Relaxed crystal structures

Fe2SiSe4 (Pnma), relaxed in r2SCAN:
{"group": "Pnma", "cell": {"a": 12.979, "b": 7.503, "c": 6.122}, "sites": [["Fe", "4a", 0, 0, 0], ["Fe", "4c", 0.2292, 0.25, 0.5087], ["Si", "4c", 0.4129, 0.25, 0.0905], ["Se", "4c", 0.4079, 0.25, 0.7195], ["Se", "4c", 0.5744, 0.25, 0.2441], ["Se", "8d", 0.3329, 0.0109, 0.2518]]}

ZnFe2Se4 (I-42m), relaxed in r2SCAN:
{"group": "I-42m", "cell": {"a": 5.48, "c": 10.979}, "sites": [["Zn", "2a", 0, 0, 0], ["Fe", "4d", 0, 0.5, 0.25], ["Se", "8i", 0.2621, 0.2621, 0.1246]]}

Fe2SiSe4 (I-42m), relaxed in r2SCAN:
{"group": "I-42m", "cell": {"a": 5.952, "c": 10.295}, "sites": [["Si", "2a", 0, 0, 0], ["Fe", "4c", 0, 0.5, 0], ["Se", "8i", 0.2262, 0.2262, 0.1248]]}

Fe2SiSe4 (P-42m), relaxed in r2SCAN:
{"group": "P-42m", "cell": {"a": 5.568, "c": 5.292}, "sites": [["Si", "1a", 0, 0, 0], ["Fe", "2f", 0.5, 0, 0.5], ["Se", "4n", 0.2486, 0.2486, 0.2315]]}

Ag2Fe2TeSe3 (C2), relaxed in r2SCAN:
{"group": "C2", "cell": {"a": 12.796, "b": 5.988, "c": 6.036, "beta": 118.98}, "sites": [["Ag", "4c", 0.8681, 0.988, 0.6058], ["Fe", "4c", 0.3691, 0.0114, 0.1306], ["Te", "2a", 0, 0.2815, 0], ["Se", "2b", 0, 0.7142, 0.5], ["Se", "4c", 0.7496, 0.2548, 0.2099]]}

Ag2Fe2TeSe3 (C2), relaxed in HSE06:
{"group": "C2", "cell": {"a": 12.899, "b": 6.042, "c": 6.08, "beta": 118.8}, "sites": [["Ag", "4c", 0.8691, 0.988, 0.6077], ["Fe", "4c", 0.3689, 0.0113, 0.131], ["Te", "2a", 0, 0.2806, 0], ["Se", "2b", 0, 0.7133, 0.5], ["Se", "4c", 0.7498, 0.2532, 0.2101]]}

Li2Fe2TeSe3 (C2), relaxed in r2SCAN:
{"group": "C2", "cell": {"a": 12.643, "b": 5.937, "c": 6, "beta": 119.5}, "sites": [["Li", "4c", 0.8631, 0.988, 0.5925], ["Fe", "4c", 0.3698, 0.0208, 0.1297], ["Te", "2a", 0, 0.2826, 0], ["Se", "2b", 0, 0.732, 0.5], ["Se", "4c", 0.7502, 0.2656, 0.2166]]}

Na2Fe2TeSe3 (C2), relaxed in r2SCAN:
{"group": "C2", "cell": {"a": 12.506, "b": 6.552, "c": 6.632, "beta": 124.47}, "sites": [["Na", "4c", 0.8574, 0.988, 0.5917], ["Fe", "4c", 0.3694, 0.0222, 0.1278], ["Te", "2a", 0, 0.3234, 0], ["Se", "2b", 0, 0.7002, 0.5], ["Se", "4c", 0.7517, 0.2697, 0.1793]]}

Li2Fe2OSe3 (C2), relaxed in r2SCAN:
{"group": "C2", "cell": {"a": 11.304, "b": 5.548, "c": 5.435, "beta": 115.44}, "sites": [["Li", "4c", 0.8996, 0.04, 0.7091], ["Fe", "4c", 0.3902, 0.9478, 0.1108], ["O", "2a", 0, 0.2679, 0], ["Se", "2b", 0, 0.6926, 0.5], ["Se", "4c", 0.75, 0.2105, 0.2345]]}

LiFeSe2 (I-42d), relaxed in r2SCAN:
{"group": "I-42d", "cell": {"a": 5.846, "c": 10.793}, "sites": [["Li", "4a", 0, 0, 0], ["Fe", "4b", 0, 0, 0.5], ["Se", "8d", 0.2798, 0.25, 0.125]]}

BaFe2OSe2 (Pmmn), relaxed in r2SCAN:
{"group": "Pmmn", "origin": 2, "cell": {"a": 4.14, "b": 9.745, "c": 6.749}, "sites": [["Ba", "2a", 0.25, 0.25, 0.4887], ["Fe", "4e", 0.25, 0.9124, 0.1173], ["Se", "4e", 0.25, 0.9606, 0.7627], ["O", "2b", 0.25, 0.75, 0.2612]]}

Li2Fe2OSe3 (Pc), relaxed in r2SCAN:
{"group": "Pn", "cell": {"a": 6.045, "b": 6.742, "c": 7.664, "beta": 86.64}, "sites": [["Li", "2a", 0.477, 0.6921, 0.329], ["Li", "2a", 0.4758, 0.0846, 0.1248], ["Fe", "2a", 0.064, 0.815, 0.1328], ["Fe", "2a", 0.5029, 0.6911, 0.9095], ["O", "2a", 0.3745, 0.8097, 0.112], ["Se", "2a", 0.8945, 0.6815, 0.8892], ["Se", "2a", 0.4118, 0.8614, 0.6488], ["Se", "2a", 0.9094, 0.6492, 0.3832]]}

Li2Fe2OSe3 (Pc), relaxed in r2SCAN:
{"group": "Pn", "cell": {"a": 6.313, "b": 6.324, "c": 7.738, "beta": 91.37}, "sites": [["Li", "2a", 0.068, 0.8262, 0.627], ["Li", "2a", 0.4548, 0.6997, 0.435], ["Fe", "2a", 0.4655, 0.6997, 0.8477], ["Fe", "2a", 0.4679, 0.1287, 0.6287], ["O", "2a", 0.3755, 0.8478, 0.6483], ["Se", "2a", 0.3404, 0.8319, 0.1133], ["Se", "2a", 0.8397, 0.692, 0.8788], ["Se", "2a", 0.8596, 0.6604, 0.3652]]}

Li2Fe2OSe3 (Pc), relaxed in r2SCAN:
{"group": "Pc", "cell": {"a": 6.132, "b": 7.706, "c": 6.717, "beta": 88.27}, "sites": [["Li", "2a", 0.47, 0.0674, 0.88], ["Li", "2a", 1.0113, 0.3585, 0.126], ["Fe", "2a", 0.0819, 0.8701, 0.0993], ["Fe", "2a", 0.5003, 0.6493, 0.986], ["O", "2a", 0.3852, 0.8578, 0.086], ["Se", "2a", 0.8864, 0.6326, 0.979], ["Se", "2a", 0.4186, 0.3733, 0.1403], ["Se", "2a", 0.9258, 0.1011, 0.921]]}
